Relaxed structures: P42/nmc ZrO2(001) on Fm-3m LiF(100)

5 cells of ZrO2(001) on 9 of LiF(100), with [2-10] along [011]; the film is strained by +4.6% and +4.6% in the plane and −1.6% along its normal. The learned potential PET-MAD placed the film on the substrate, for up to three pairs of terminations. DFT then relaxed up to 6 Å on each side of the interface, with the rest of the substrate held and the rest of the film rigid, and the same atoms of each slab alone.

The interface (81 F, 81 Li, 70 O and 35 Zr atoms), relaxed in r2SCAN+rVV10:
267
Lattice="8.4139 0 0 0 8.4139 0 0 0 50.4" pbc="T T F"
F 1.407 1.402 7.2
F 4.212 1.402 7.2
F 7.016 1.402 7.2
F 1.407 4.207 7.2
F 4.212 4.207 7.2
F 7.016 4.207 7.2
F 1.407 7.011 7.2
F 4.212 7.011 7.2
F 7.016 7.011 7.2
Li 0.002 2.803 7.282
Li 2.806 2.803 7.282
Li 5.611 2.803 7.282
Li 0.002 5.607 7.282
Li 2.806 5.607 7.282
Li 5.611 5.607 7.282
Li 0.002 8.412 7.282
Li 2.806 8.412 7.282
Li 5.611 8.412 7.282
F 0.003 -0.001 9.226
F 2.807 -0.001 9.226
F 5.612 -0.001 9.226
Li 1.407 1.404 9.215
Li 4.211 1.404 9.215
Li 7.016 1.404 9.215
F 0.003 2.804 9.226
F 2.807 2.804 9.226
F 5.612 2.804 9.226
Li 1.407 4.209 9.215
Li 4.211 4.209 9.215
Li 7.016 4.209 9.215
F 0.003 5.609 9.226
F 2.807 5.609 9.226
F 5.612 5.609 9.226
Li 1.407 7.013 9.215
Li 4.211 7.013 9.215
Li 7.016 7.013 9.215
Li 0 0 11.215
Li 2.805 0 11.215
Li 5.609 0 11.215
F 1.402 1.402 11.215
F 4.207 1.402 11.215
F 7.012 1.402 11.215
Li 0 2.805 11.215
Li 2.805 2.805 11.215
Li 5.609 2.805 11.215
F 1.402 4.207 11.215
F 4.207 4.207 11.215
F 7.012 4.207 11.215
Li 0 5.609 11.215
Li 2.805 5.609 11.215
Li 5.609 5.609 11.215
F 1.402 7.012 11.215
F 4.207 7.012 11.215
F 7.012 7.012 11.215
F 0 0 13.198
F 2.805 0 13.198
F 5.609 0 13.198
Li 1.402 1.402 13.198
Li 4.207 1.402 13.198
Li 7.012 1.402 13.198
F 0 2.805 13.198
F 2.805 2.805 13.198
F 5.609 2.805 13.198
Li 1.402 4.207 13.198
Li 4.207 4.207 13.198
Li 7.012 4.207 13.198
F 0 5.609 13.198
F 2.805 5.609 13.198
F 5.609 5.609 13.198
Li 1.402 7.012 13.198
Li 4.207 7.012 13.198
Li 7.012 7.012 13.198
Li 0 0 15.182
Li 2.805 0 15.182
Li 5.609 0 15.182
F 1.402 1.402 15.182
F 4.207 1.402 15.182
F 7.012 1.402 15.182
Li 0 2.805 15.182
Li 2.805 2.805 15.182
Li 5.609 2.805 15.182
F 1.402 4.207 15.182
F 4.207 4.207 15.182
F 7.012 4.207 15.182
Li 0 5.609 15.182
Li 2.805 5.609 15.182
Li 5.609 5.609 15.182
F 1.402 7.012 15.182
F 4.207 7.012 15.182
F 7.012 7.012 15.182
F 0 0 17.165
F 2.805 0 17.165
F 5.609 0 17.165
Li 1.402 1.402 17.165
Li 4.207 1.402 17.165
Li 7.012 1.402 17.165
F 0 2.805 17.165
F 2.805 2.805 17.165
F 5.609 2.805 17.165
Li 1.402 4.207 17.165
Li 4.207 4.207 17.165
Li 7.012 4.207 17.165
F 0 5.609 17.165
F 2.805 5.609 17.165
F 5.609 5.609 17.165
Li 1.402 7.012 17.165
Li 4.207 7.012 17.165
Li 7.012 7.012 17.165
F 1.401 1.398 19.097
F 6.992 1.41 19.123
Li 0.002 2.835 19.141
Li 2.798 2.816 19.13
Li 5.614 2.804 19.132
F 4.226 4.215 19.129
F 7.014 7.005 19.144
Li -0.001 8.406 19.123
Li 5.582 0.002 19.171
F 4.212 1.408 19.157
F 1.403 4.225 19.152
F 7.007 4.202 19.167
Li 0.009 5.582 19.171
Li 2.797 5.628 19.182
Li 5.625 5.617 19.163
F 1.398 7.002 19.169
F 4.21 7.016 19.178
Li 2.819 8.403 19.158
Li 1.362 1.438 20.973
Li 7.046 1.381 21.018
Li 4.214 4.242 20.992
F 8.38 0.026 21.083
F 2.737 0.053 21.143
F 0.01 2.751 21.078
F 2.805 2.834 21.053
Li 6.997 7.042 21.057
F 5.643 0.03 21.169
Li 4.156 1.42 21.174
F 5.587 2.805 21.245
Li 7.047 4.167 21.244
F 2.866 5.593 21.209
F 5.643 5.602 21.171
F 8.399 5.601 21.23
Li 1.345 7.052 21.15
Li 1.44 4.112 21.269
Li 4.303 7.004 21.293
F 1.381 7.038 23.033
Li 2.726 8.369 23.035
F 3.902 1.567 23.079
Li 5.465 2.859 23.138
Li 0.212 5.421 23.125
F 7.121 3.986 23.171
Li 2.789 5.752 23.213
F 4.09 7.116 23.218
F 1.647 4.223 23.257
Li 2.998 3.082 23.807
Li 4.812 0.249 24.047
F 4.545 4.284 24.119
Li 6.152 5.315 24.162
F 7.687 6.426 24.574
F 5.932 1.773 24.697
Li 7.489 2.801 24.668
Li 0.776 7.642 24.659
F 2.432 0.183 24.98
O 8.384 1.122 25.536
O 3.18 2.746 25.663
O 1.681 6.152 25.712
O 5.089 7.787 25.699
O 6.744 4.305 25.758
Zr 4.868 3.562 26.385
Zr 6.619 0.329 26.489
Zr 1.623 1.794 26.503
Zr 8.304 5.351 26.498
Zr 3.267 7.058 26.498
O 0.898 3.65 27.162
O 4.321 5.384 27.156
O 6.03 2.101 27.332
O 7.75 7.186 27.287
O 2.825 0.422 27.481
O 3.969 3.15 28.317
O 0.617 1.411 28.355
O 7.471 4.921 28.402
O 2.352 6.536 28.376
O 5.697 8.24 28.376
Zr 0.063 3.231 29.149
Zr 5.091 1.594 29.204
Zr 3.442 4.925 29.157
Zr 6.816 6.673 29.213
Zr 1.777 8.307 29.255
O 1.624 4.275 30.01
O 4.993 5.975 30.019
O 3.279 0.992 30.131
O 6.657 2.644 30.053
O 8.353 7.703 30.096
O 5.658 0.467 30.969
O 0.598 2.157 30.963
O 3.971 3.841 30.96
O 7.327 5.553 30.989
O 2.308 7.18 30.983
Zr 7.192 1.607 31.889
Zr 2.144 3.29 31.889
Zr 5.51 4.972 31.889
Zr 0.461 6.655 31.889
Zr 3.827 8.338 31.889
O 2.99 1.608 32.874
O 6.356 3.29 32.874
O 1.307 4.973 32.874
O 4.673 6.656 32.874
O 8.038 8.339 32.874
O 5.514 0.765 33.464
O 0.466 2.448 33.464
O 3.832 4.131 33.464
O 7.197 5.814 33.464
O 2.149 7.497 33.464
Zr 1.302 0.765 34.45
Zr 4.668 2.447 34.45
Zr 8.033 4.13 34.45
Zr 2.985 5.813 34.45
Zr 6.35 7.496 34.45
O 2.987 1.603 35.435
O 6.353 3.286 35.435
O 1.304 4.969 35.435
O 4.67 6.651 35.435
O 8.036 8.334 35.435
O 5.511 0.762 36.024
O 0.462 2.445 36.024
O 3.828 4.128 36.024
O 7.193 5.811 36.024
O 2.145 7.494 36.024
Zr 7.192 1.607 37.01
Zr 2.144 3.29 37.01
Zr 5.51 4.972 37.01
Zr 0.461 6.655 37.01
Zr 3.827 8.338 37.01
O 2.675 1.449 37.911
O 6.04 3.132 37.911
O 0.992 4.815 37.911
O 4.358 6.497 37.911
O 7.723 8.18 37.911
O 4.796 0.393 38.877
O 8.162 2.075 38.877
O 3.114 3.758 38.877
O 6.479 5.441 38.877
O 1.431 7.124 38.877
Zr 0.335 0.299 39.734
Zr 3.701 1.982 39.734
Zr 7.067 3.665 39.734
Zr 2.018 5.348 39.734
Zr 5.384 7.03 39.734
O 2.173 0.904 40.533
O 5.539 2.587 40.533
O 0.49 4.269 40.533
O 3.856 5.952 40.533
O 7.221 7.635 40.533
O 8.329 1.192 41.69
O 3.281 2.875 41.69
O 6.646 4.558 41.69
O 1.598 6.24 41.69
O 4.964 7.923 41.69
Zr 6.778 0.084 42.457
Zr 1.73 1.767 42.457
Zr 5.095 3.45 42.457
Zr 0.047 5.132 42.457
Zr 3.413 6.815 42.457
O 2.534 0.163 43.268
O 5.899 1.846 43.268
O 0.851 3.529 43.268
O 4.216 5.212 43.268
O 7.582 6.894 43.268

The strained slab of P42/nmc ZrO2(001) alone (70 O and 35 Zr atoms), relaxed in r2SCAN+rVV10:
105
Lattice="8.4139 0 0 0 8.4139 0 0 0 30.72" pbc="T T F"
O 8.367 1.093 6.553
O 3.319 2.775 6.554
O 6.685 4.458 6.554
O 1.636 6.141 6.554
O 5.002 7.824 6.554
Zr 6.609 0.214 7.356
Zr 1.56 1.897 7.356
Zr 4.926 3.579 7.356
Zr 8.291 5.262 7.356
Zr 3.243 6.945 7.356
O 2.659 0.344 8.129
O 6.025 2.027 8.129
O 0.976 3.709 8.128
O 4.342 5.392 8.128
O 7.707 7.075 8.129
O 0.688 1.474 9.277
O 4.054 3.157 9.277
O 7.42 4.84 9.277
O 2.371 6.523 9.277
O 5.737 8.205 9.277
Zr 5.151 1.567 10.085
Zr 0.103 3.25 10.085
Zr 3.468 4.933 10.085
Zr 6.834 6.615 10.085
Zr 1.786 8.298 10.085
O 3.324 0.955 10.939
O 6.689 2.638 10.938
O 1.641 4.32 10.938
O 5.006 6.003 10.938
O 8.372 7.686 10.938
O 5.661 0.513 11.892
O 0.613 2.196 11.892
O 3.978 3.879 11.892
O 7.344 5.561 11.892
O 2.296 7.244 11.892
Zr 7.188 1.666 12.799
Zr 2.139 3.349 12.799
Zr 5.505 5.032 12.799
Zr 0.456 6.715 12.799
Zr 3.822 8.397 12.799
O 2.985 1.667 13.783
O 6.351 3.35 13.783
O 1.302 5.032 13.783
O 4.668 6.715 13.783
O 8.034 8.398 13.783
O 5.51 0.825 14.374
O 0.461 2.508 14.374
O 3.827 4.19 14.374
O 7.192 5.873 14.374
O 2.144 7.556 14.374
Zr 1.297 0.824 15.36
Zr 4.663 2.507 15.36
Zr 8.028 4.19 15.36
Zr 2.98 5.872 15.36
Zr 6.346 7.555 15.36
O 2.982 1.663 16.345
O 6.348 3.345 16.345
O 1.3 5.028 16.345
O 4.665 6.711 16.345
O 8.031 8.394 16.345
O 5.506 0.822 16.934
O 0.457 2.505 16.934
O 3.823 4.188 16.934
O 7.189 5.87 16.934
O 2.14 7.553 16.934
Zr 7.188 1.666 17.92
Zr 2.139 3.349 17.92
Zr 5.505 5.032 17.92
Zr 0.456 6.715 17.92
Zr 3.822 8.397 17.92
O 2.67 1.508 18.821
O 6.036 3.191 18.821
O 0.987 4.874 18.821
O 4.353 6.557 18.821
O 7.718 8.239 18.821
O 4.792 0.452 19.787
O 8.157 2.135 19.787
O 3.109 3.818 19.787
O 6.475 5.501 19.787
O 1.426 7.183 19.787
Zr 0.331 0.359 20.643
Zr 3.696 2.041 20.643
Zr 7.062 3.724 20.643
Zr 2.013 5.407 20.643
Zr 5.379 7.09 20.643
O 2.168 0.963 21.443
O 5.534 2.646 21.443
O 0.486 4.329 21.443
O 3.851 6.012 21.443
O 7.217 7.695 21.443
O 8.324 1.252 22.6
O 3.276 2.934 22.6
O 6.642 4.617 22.6
O 1.593 6.3 22.6
O 4.959 7.983 22.6
Zr 6.773 0.143 23.367
Zr 1.725 1.826 23.367
Zr 5.091 3.509 23.367
Zr 0.042 5.192 23.367
Zr 3.408 6.875 23.367
O 2.529 0.223 24.177
O 5.894 1.905 24.177
O 0.846 3.588 24.177
O 4.212 5.271 24.177
O 7.577 6.954 24.177
